Relaxed structures from a DFT study of CH2C(CH)CH2 adsorbed on Ru(10-11)

They can include metastable forms and reference structures, such as a clean host or a free molecule. Learned potentials proposed many of the starting structures, and made any amorphous part.

A slab (C4H5Ru56), relaxed in rev-vdW-DF2 with the first 28 atoms held:
65
Lattice="9.7555 0 0 -4.8777 9.4871 0 0 0 22.5" pbc="T T F"
Ru 3.493 0 6
Ru 8.371 1.355 6
Ru 3.493 2.711 6
Ru -1.385 4.066 6
Ru 3.493 5.421 6
Ru -1.385 6.777 6
Ru 3.493 8.132 6
Ru 0.866 0 6.343
Ru 5.743 1.355 6.343
Ru 0.866 2.711 6.343
Ru 5.744 4.066 6.343
Ru 0.866 5.421 6.343
Ru 5.744 6.777 6.343
Ru 0.866 8.132 6.343
Ru 7.241 0 8.058
Ru 2.363 1.355 8.058
Ru 7.241 2.711 8.058
Ru 2.363 4.066 8.058
Ru -2.515 5.421 8.058
Ru 2.363 6.777 8.058
Ru -2.515 8.132 8.058
Ru 4.614 0 8.401
Ru -0.264 1.355 8.401
Ru 4.614 2.711 8.401
Ru -0.264 4.066 8.401
Ru 4.614 5.421 8.401
Ru -0.264 6.777 8.401
Ru 4.614 8.132 8.401
Ru 1.228 5.437 10.138
Ru 1.23 8.132 10.139
Ru 1.222 0.005 10.16
Ru 6.09 1.358 10.152
Ru 1.215 2.722 10.153
Ru 6.103 4.075 10.16
Ru 6.103 6.783 10.154
Ru 3.465 1.355 10.491
Ru 8.345 2.722 10.49
Ru 3.483 4.085 10.495
Ru -1.407 5.428 10.48
Ru 3.505 6.778 10.482
Ru -1.404 8.137 10.479
Ru 3.484 9.482 10.495
Ru 0.131 1.383 12.142
Ru 5.012 2.696 12.139
Ru 0.149 4.085 12.138
Ru 0.132 6.782 12.116
Ru 0.147 9.478 12.137
Ru 5.018 5.402 12.187
Ru 5.018 8.155 12.179
Ru 2.377 0.05 12.431
Ru 7.219 1.356 12.421
Ru 2.342 2.722 12.424
Ru 7.26 4.031 12.434
Ru -2.454 6.782 12.417
Ru 2.337 5.371 12.496
Ru 2.342 8.2 12.498
C 2.999 6.784 13.861
C 4.459 6.763 14.124
C 5.141 5.494 14.331
C 5.185 8.014 14.314
H 4.529 4.67 14.711
H 4.609 8.857 14.708
H 6.133 5.55 14.803
H 2.337 6.788 14.752
H -3.576 7.923 14.777

A slab (C4H5Ru56), relaxed in rev-vdW-DF2 with the first 28 atoms held:
65
Lattice="9.7555 0 0 -4.8777 9.4871 0 0 0 22.5" pbc="T T F"
Ru 3.493 0 6
Ru 8.371 1.355 6
Ru 3.493 2.711 6
Ru -1.385 4.066 6
Ru 3.493 5.421 6
Ru -1.385 6.777 6
Ru 3.493 8.132 6
Ru 0.866 0 6.343
Ru 5.743 1.355 6.343
Ru 0.866 2.711 6.343
Ru 5.744 4.066 6.343
Ru 0.866 5.421 6.343
Ru 5.744 6.777 6.343
Ru 0.866 8.132 6.343
Ru 7.241 0 8.058
Ru 2.363 1.355 8.058
Ru 7.241 2.711 8.058
Ru 2.363 4.066 8.058
Ru -2.515 5.421 8.058
Ru 2.363 6.777 8.058
Ru -2.515 8.132 8.058
Ru 4.614 0 8.401
Ru -0.264 1.355 8.401
Ru 4.614 2.711 8.401
Ru -0.264 4.066 8.401
Ru 4.614 5.421 8.401
Ru -0.264 6.777 8.401
Ru 4.614 8.132 8.401
Ru 6.079 1.372 10.117
Ru 6.086 4.061 10.104
Ru 6.091 6.777 10.15
Ru -3.638 9.482 10.12
Ru 1.233 2.714 10.167
Ru 1.222 5.43 10.158
Ru 1.216 8.15 10.153
Ru 8.359 0.025 10.49
Ru 3.468 1.363 10.494
Ru -1.397 2.728 10.505
Ru 3.48 4.078 10.488
Ru -1.407 5.406 10.506
Ru 3.466 6.783 10.485
Ru -1.408 8.138 10.487
Ru 5.052 2.716 12.135
Ru 5.035 5.424 12.139
Ru 0.132 6.809 12.133
Ru 5.011 8.123 12.14
Ru 5.036 0.023 12.153
Ru 0.115 1.352 12.187
Ru 0.174 4.066 12.168
Ru 2.387 5.487 12.423
Ru -2.535 6.801 12.419
Ru 2.348 8.137 12.421
Ru -2.533 9.479 12.417
Ru 7.241 1.341 12.535
Ru 2.408 2.688 12.457
Ru 7.237 4.1 12.538
C 8.772 1.869 13.857
C -0.826 3.304 14.209
C 0.533 3.846 14.27
H 1.299 3.09 14.544
C -1.975 4.082 14.616
H 8.807 1.156 14.703
H 0.672 4.792 14.807
H 6.962 3.529 15.09
H -1.78 5.068 15.051

A slab (C4H5Ru56), relaxed in rev-vdW-DF2 with the first 28 atoms held:
65
Lattice="9.7555 0 0 -4.8777 9.4871 0 0 0 22.5" pbc="T T F"
Ru 3.493 0 6
Ru 8.371 1.355 6
Ru 3.493 2.711 6
Ru -1.385 4.066 6
Ru 3.493 5.421 6
Ru -1.385 6.777 6
Ru 3.493 8.132 6
Ru 0.866 0 6.343
Ru 5.743 1.355 6.343
Ru 0.866 2.711 6.343
Ru 5.744 4.066 6.343
Ru 0.866 5.421 6.343
Ru 5.744 6.777 6.343
Ru 0.866 8.132 6.343
Ru 7.241 0 8.058
Ru 2.363 1.355 8.058
Ru 7.241 2.711 8.058
Ru 2.363 4.066 8.058
Ru -2.515 5.421 8.058
Ru 2.363 6.777 8.058
Ru -2.515 8.132 8.058
Ru 4.614 0 8.401
Ru -0.264 1.355 8.401
Ru 4.614 2.711 8.401
Ru -0.264 4.066 8.401
Ru 4.614 5.421 8.401
Ru -0.264 6.777 8.401
Ru 4.614 8.132 8.401
Ru 1.241 2.705 10.121
Ru 6.08 4.082 10.118
Ru 6.087 6.771 10.103
Ru 1.214 0 10.15
Ru 6.093 1.374 10.153
Ru 1.234 5.425 10.166
Ru 1.224 8.142 10.156
Ru 8.343 0.006 10.485
Ru 3.471 1.362 10.488
Ru -1.397 2.733 10.488
Ru 3.469 4.074 10.496
Ru -1.398 5.439 10.504
Ru 3.48 6.788 10.489
Ru -1.407 8.116 10.507
Ru 5.011 0.031 12.134
Ru 0.135 1.345 12.139
Ru 5.058 5.428 12.134
Ru 5.042 8.13 12.138
Ru 5.04 2.735 12.153
Ru 0.116 4.057 12.176
Ru 0.176 6.772 12.166
Ru 2.345 0.025 12.42
Ru 7.226 1.361 12.421
Ru 2.348 2.7 12.418
Ru 2.388 8.197 12.422
Ru 7.246 4.053 12.541
Ru 2.406 5.4 12.46
Ru -2.517 6.811 12.55
C -0.962 4.556 13.86
C -0.778 5.988 14.208
C 0.59 6.513 14.253
H 1.348 5.74 14.515
C -1.912 6.789 14.613
H -0.927 3.841 14.704
H 0.75 7.45 14.801
H -1.697 7.775 15.039
H -2.734 6.252 15.099

A slab (C4H5Ru56), relaxed in rev-vdW-DF2 with the first 28 atoms held:
65
Lattice="9.7555 0 0 -4.8777 9.4871 0 0 0 22.5" pbc="T T F"
Ru 3.493 0 6
Ru 8.371 1.355 6
Ru 3.493 2.711 6
Ru -1.385 4.066 6
Ru 3.493 5.421 6
Ru -1.385 6.777 6
Ru 3.493 8.132 6
Ru 0.866 0 6.343
Ru 5.743 1.355 6.343
Ru 0.866 2.711 6.343
Ru 5.744 4.066 6.343
Ru 0.866 5.421 6.343
Ru 5.744 6.777 6.343
Ru 0.866 8.132 6.343
Ru 7.241 0 8.058
Ru 2.363 1.355 8.058
Ru 7.241 2.711 8.058
Ru 2.363 4.066 8.058
Ru -2.515 5.421 8.058
Ru 2.363 6.777 8.058
Ru -2.515 8.132 8.058
Ru 4.614 0 8.401
Ru -0.264 1.355 8.401
Ru 4.614 2.711 8.401
Ru -0.264 4.066 8.401
Ru 4.614 5.421 8.401
Ru -0.264 6.777 8.401
Ru 4.614 8.132 8.401
Ru 6.104 1.361 10.145
Ru 6.109 4.066 10.149
Ru 6.099 6.785 10.147
Ru 1.221 8.146 10.15
Ru 1.24 0.013 10.183
Ru 1.236 2.719 10.154
Ru 1.22 5.429 10.154
Ru 8.383 0.016 10.488
Ru 3.472 1.372 10.472
Ru -1.371 2.702 10.494
Ru 3.486 4.079 10.47
Ru -1.409 5.44 10.492
Ru 3.472 6.777 10.475
Ru -1.405 8.133 10.486
Ru 5.028 2.73 12.127
Ru 0.134 4.094 12.141
Ru 5.012 5.414 12.137
Ru 0.139 6.795 12.145
Ru 4.972 8.103 12.13
Ru 0.14 9.482 12.134
Ru 0.102 1.362 12.197
Ru 7.205 1.358 12.411
Ru 7.23 4.061 12.424
Ru 2.347 5.442 12.426
Ru -2.534 6.75 12.421
Ru 2.343 8.148 12.422
Ru 2.382 2.818 12.488
Ru -2.488 9.425 12.574
C 2.748 1.531 14.004
C 0.241 1.287 14.347
C 1.603 0.755 14.465
H 3.69 1.469 14.565
H 0.152 2.327 14.688
C -2.997 8.857 14.689
H 9.22 0.645 14.783
H -3.828 8.183 14.924
H -2.03 8.57 15.11

A slab (C4H5Ru56), relaxed in rev-vdW-DF2 with the first 28 atoms held:
65
Lattice="9.7555 0 0 -4.8777 9.4871 0 0 0 22.5" pbc="T T F"
Ru 3.493 0 6
Ru 8.371 1.355 6
Ru 3.493 2.711 6
Ru -1.385 4.066 6
Ru 3.493 5.421 6
Ru -1.385 6.777 6
Ru 3.493 8.132 6
Ru 0.866 0 6.343
Ru 5.743 1.355 6.343
Ru 0.866 2.711 6.343
Ru 5.744 4.066 6.343
Ru 0.866 5.421 6.343
Ru 5.744 6.777 6.343
Ru 0.866 8.132 6.343
Ru 7.241 0 8.058
Ru 2.363 1.355 8.058
Ru 7.241 2.711 8.058
Ru 2.363 4.066 8.058
Ru -2.515 5.421 8.058
Ru 2.363 6.777 8.058
Ru -2.515 8.132 8.058
Ru 4.614 0 8.401
Ru -0.264 1.355 8.401
Ru 4.614 2.711 8.401
Ru -0.264 4.066 8.401
Ru 4.614 5.421 8.401
Ru -0.264 6.777 8.401
Ru 4.614 8.132 8.401
Ru 1.208 0.014 10.114
Ru 1.225 2.705 10.142
Ru 6.101 4.07 10.148
Ru 1.235 8.138 10.146
Ru 6.126 1.37 10.165
Ru 1.211 5.421 10.152
Ru 6.09 6.794 10.155
Ru 8.361 0.008 10.49
Ru 3.474 1.361 10.481
Ru 8.343 2.718 10.482
Ru 3.473 4.071 10.483
Ru -1.415 5.425 10.484
Ru 3.463 6.785 10.488
Ru -1.41 8.139 10.476
Ru 0.131 4.061 12.147
Ru 4.999 5.449 12.137
Ru 0.128 6.76 12.13
Ru 0.104 9.46 12.111
Ru 0.159 1.339 12.158
Ru 4.978 2.739 12.153
Ru 5.052 8.171 12.15
Ru 7.235 4.111 12.416
Ru 2.331 5.439 12.42
Ru -2.54 6.76 12.421
Ru 2.374 8.092 12.426
Ru 7.252 1.345 12.544
Ru 2.333 2.741 12.484
Ru -2.491 9.476 12.597
C 4.01 0.083 13.929
C 4.12 2.595 14.117
C 4.791 1.299 14.163
H 3.018 2.518 14.387
C 6.226 1.233 14.495
H -0.719 8.744 14.639
H 4.567 3.413 14.693
H 6.54 0.276 14.936
H 6.614 2.099 15.053
